Relaxed surfaces of Ba4RuO5 (Immm)

Miller indices refer to the conventional cell with roughly a = 3.9 Å, b = 4.0 Å, c = 24.4 Å. A slab's termination, or an adsorbate's site, needn't be the most stable one. Unless it was free, the lattice is the bulk crystal's, which may come from another functional.

A (001) slab (4 Ba, 5 O and 1 Ru atoms, net moment 1.9 μB), relaxed in RPBE:
10
Lattice="4.0601 0 0 0 4.0238 0 0 0 25.3779" pbc="T T F"
Ba 0 0 7.999
O 2.03 2.012 8.111
O 0 0 10.628
Ba 2.03 2.012 10.769
Ru 0 0 12.689
O 2.03 0 12.689
Ba 2.03 2.012 14.609
O 0 0 14.749
O 2.03 2.012 17.267
Ba 0 0 17.379

A (001) slab with H added as an adsorbate (16 Ba, 1 H, 20 O and 4 Ru atoms, net moment 5.4 μB), relaxed in RPBE with the first 24 atoms held:
41
Lattice="-8.1201 0 0 -4.0601 -8.0477 0 0 0 25.3779" pbc="T T F"
Ba -8.12 -4.024 6.749
Ba -4.06 -4.024 6.749
Ba -4.06 0 6.749
Ba 0 0 6.749
O -10.15 -6.036 6.861
O -6.09 -6.036 6.861
O -6.09 -2.012 6.861
O -2.03 -2.012 6.861
O -8.12 -4.024 9.378
O -4.06 -4.024 9.378
O -4.06 0 9.378
O 0 0 9.378
Ba -10.15 -6.036 9.519
Ba -6.09 -6.036 9.519
Ba -6.09 -2.012 9.519
Ba -2.03 -2.012 9.519
Ru -8.12 -4.024 11.439
O -6.09 -4.024 11.439
Ru -4.06 -4.024 11.439
O -2.03 -4.024 11.439
O -6.09 0 11.439
Ru -4.06 0 11.439
O -2.03 0 11.439
Ru 0 0 11.439
Ba -10.15 -6.025 13.315
Ba -6.09 -6.047 13.314
Ba -6.09 -2.012 13.328
Ba -2.03 -2.012 13.292
O -8.139 -4.008 13.588
O -4.042 -4.008 13.588
O -4.042 -0.015 13.587
O -0.018 -0.015 13.587
Ba -12.042 -7.974 16.107
Ba -8.258 -7.974 16.107
O -10.15 -6.189 16.055
O -6.09 -5.882 16.055
Ba -7.982 -4.098 16.107
Ba -4.198 -4.098 16.107
O -6.09 -2.012 16.056
O -2.03 -2.01 16.485
H -2.03 -2.009 17.458

A (001) slab (16 Ba, 20 O and 4 Ru atoms, net moment 7.5 μB), relaxed in RPBE with the first 24 atoms held:
40
Lattice="-8.1201 0 0 -4.0601 -8.0477 0 0 0 25.3779" pbc="T T F"
Ba -8.12 -4.024 6.749
Ba -4.06 -4.024 6.749
Ba -4.06 0 6.749
Ba 0 0 6.749
O -10.15 -6.036 6.861
O -6.09 -6.036 6.861
O -6.09 -2.012 6.861
O -2.03 -2.012 6.861
O -8.12 -4.024 9.378
O -4.06 -4.024 9.378
O -4.06 0 9.378
O 0 0 9.378
Ba -10.15 -6.036 9.519
Ba -6.09 -6.036 9.519
Ba -6.09 -2.012 9.519
Ba -2.03 -2.012 9.519
Ru -8.12 -4.024 11.439
O -6.09 -4.024 11.439
Ru -4.06 -4.024 11.439
O -2.03 -4.024 11.439
O -6.09 0 11.439
Ru -4.06 0 11.439
O -2.03 0 11.439
Ru 0 0 11.439
Ba -10.15 -6.041 13.359
Ba -6.09 -6.03 13.359
Ba -6.09 -2.012 13.357
Ba -2.03 -2.012 13.358
O -8.122 -4.024 13.499
O -4.059 -4.024 13.499
O -4.059 0 13.499
O -0.001 0 13.499
O -10.15 -6.036 16.017
O -6.09 -6.033 16.017
O -6.09 -2.01 16.015
O -2.03 -2.01 16.019
Ba -8.12 -4.024 16.129
Ba -4.06 -4.024 16.129
Ba -4.06 -0.001 16.128
Ba 0 -0.001 16.128

A (001) slab with CO added as an adsorbate (16 Ba, 1 C, 21 O and 4 Ru atoms, net moment 7.6 μB), relaxed in RPBE with the first 24 atoms held:
42
Lattice="-8.1201 0 0 -4.0601 -8.0477 0 0 0 25.3779" pbc="T T F"
Ba -8.12 -4.024 6.749
Ba -4.06 -4.024 6.749
Ba -4.06 0 6.749
Ba 0 0 6.749
O -10.15 -6.036 6.861
O -6.09 -6.036 6.861
O -6.09 -2.012 6.861
O -2.03 -2.012 6.861
O -8.12 -4.024 9.378
O -4.06 -4.024 9.378
O -4.06 0 9.378
O 0 0 9.378
Ba -10.15 -6.036 9.519
Ba -6.09 -6.036 9.519
Ba -6.09 -2.012 9.519
Ba -2.03 -2.012 9.519
Ru -8.12 -4.024 11.439
O -6.09 -4.024 11.439
Ru -4.06 -4.024 11.439
O -2.03 -4.024 11.439
O -6.09 0 11.439
Ru -4.06 0 11.439
O -2.03 0 11.439
Ru 0 0 11.439
Ba -10.143 -6.036 13.285
Ba -6.094 -6.041 13.333
Ba -6.08 -2.017 13.37
Ba -2.049 -2.01 13.357
O -8.118 -8.04 13.518
O -8.141 -4.015 13.486
O -4.06 -4.032 13.507
O -8.103 -0.003 13.473
O -5.945 -6.201 15.961
O -10.11 -6.061 15.971
O -6.162 -2.28 16.041
O -1.923 -1.878 16.057
Ba -4.337 -4.071 16.223
Ba -8.195 -3.831 16.244
Ba -0.028 -0.021 16.206
Ba -7.832 -8.001 16.251
C -10.266 -6.076 17.34
O -9.169 -5.955 17.986

A (001) slab (16 Ba, 20 O and 4 Ru atoms, net moment 7.6 μB), relaxed in RPBE with the first 24 atoms held:
40
Lattice="-8.1201 0 0 -4.0601 -8.0477 0 0 0 25.3779" pbc="T T F"
Ba -8.12 -4.024 6.749
Ba -4.06 -4.024 6.749
Ba -4.06 0 6.749
Ba 0 0 6.749
O -10.15 -6.036 6.861
O -6.09 -6.036 6.861
O -6.09 -2.012 6.861
O -2.03 -2.012 6.861
O -8.12 -4.024 9.378
O -4.06 -4.024 9.378
O -4.06 0 9.378
O 0 0 9.378
Ba -10.15 -6.036 9.519
Ba -6.09 -6.036 9.519
Ba -6.09 -2.012 9.519
Ba -2.03 -2.012 9.519
Ru -8.12 -4.024 11.439
O -6.09 -4.024 11.439
Ru -4.06 -4.024 11.439
O -2.03 -4.024 11.439
O -6.09 0 11.439
Ru -4.06 0 11.439
O -2.03 0 11.439
Ru 0 0 11.439
Ba -10.125 -6.045 13.354
Ba -6.064 -6.045 13.354
Ba -6.114 -2.021 13.354
Ba -2.056 -2.021 13.354
O -8.137 -4.026 13.493
O -4.077 -4.026 13.495
O -8.104 -0.003 13.493
O -4.043 -0.002 13.494
O -9.989 -6.278 16.03
O -5.927 -6.279 16.031
O -6.251 -2.256 16.03
O -2.189 -2.253 16.03
Ba -11.96 -7.952 16.147
Ba -7.899 -7.951 16.148
Ba -8.34 -3.928 16.148
Ba -4.279 -3.928 16.148

A (001) slab (16 Ba, 20 O and 4 Ru atoms, net moment 7.6 μB), relaxed in RPBE with the first 24 atoms held:
40
Lattice="-8.1201 0 0 -4.0601 -8.0477 0 0 0 25.3779" pbc="T T F"
Ba -8.12 -4.024 6.749
Ba -4.06 -4.024 6.749
Ba -4.06 0 6.749
Ba 0 0 6.749
O -10.15 -6.036 6.861
O -6.09 -6.036 6.861
O -6.09 -2.012 6.861
O -2.03 -2.012 6.861
O -8.12 -4.024 9.378
O -4.06 -4.024 9.378
O -4.06 0 9.378
O 0 0 9.378
Ba -10.15 -6.036 9.519
Ba -6.09 -6.036 9.519
Ba -6.09 -2.012 9.519
Ba -2.03 -2.012 9.519
Ru -8.12 -4.024 11.439
O -6.09 -4.024 11.439
Ru -4.06 -4.024 11.439
O -2.03 -4.024 11.439
O -6.09 0 11.439
Ru -4.06 0 11.439
O -2.03 0 11.439
Ru 0 0 11.439
Ba -10.15 -6.039 13.359
Ba -6.094 -6.037 13.361
Ba -6.093 -2.015 13.357
Ba -2.032 -2.013 13.359
O -4.06 -8.045 13.496
O -8.121 -4.024 13.497
O -4.063 -4.024 13.496
O -4.061 -0.003 13.499
O -10.398 -6.047 16.016
O -6.338 -6.047 16.017
O -6.332 -2.023 16.019
O -2.273 -2.028 16.016
Ba -12.085 -8.047 16.137
Ba -8.029 -4.022 16.138
Ba -3.967 -4.022 16.134
Ba -3.965 -0.003 16.134
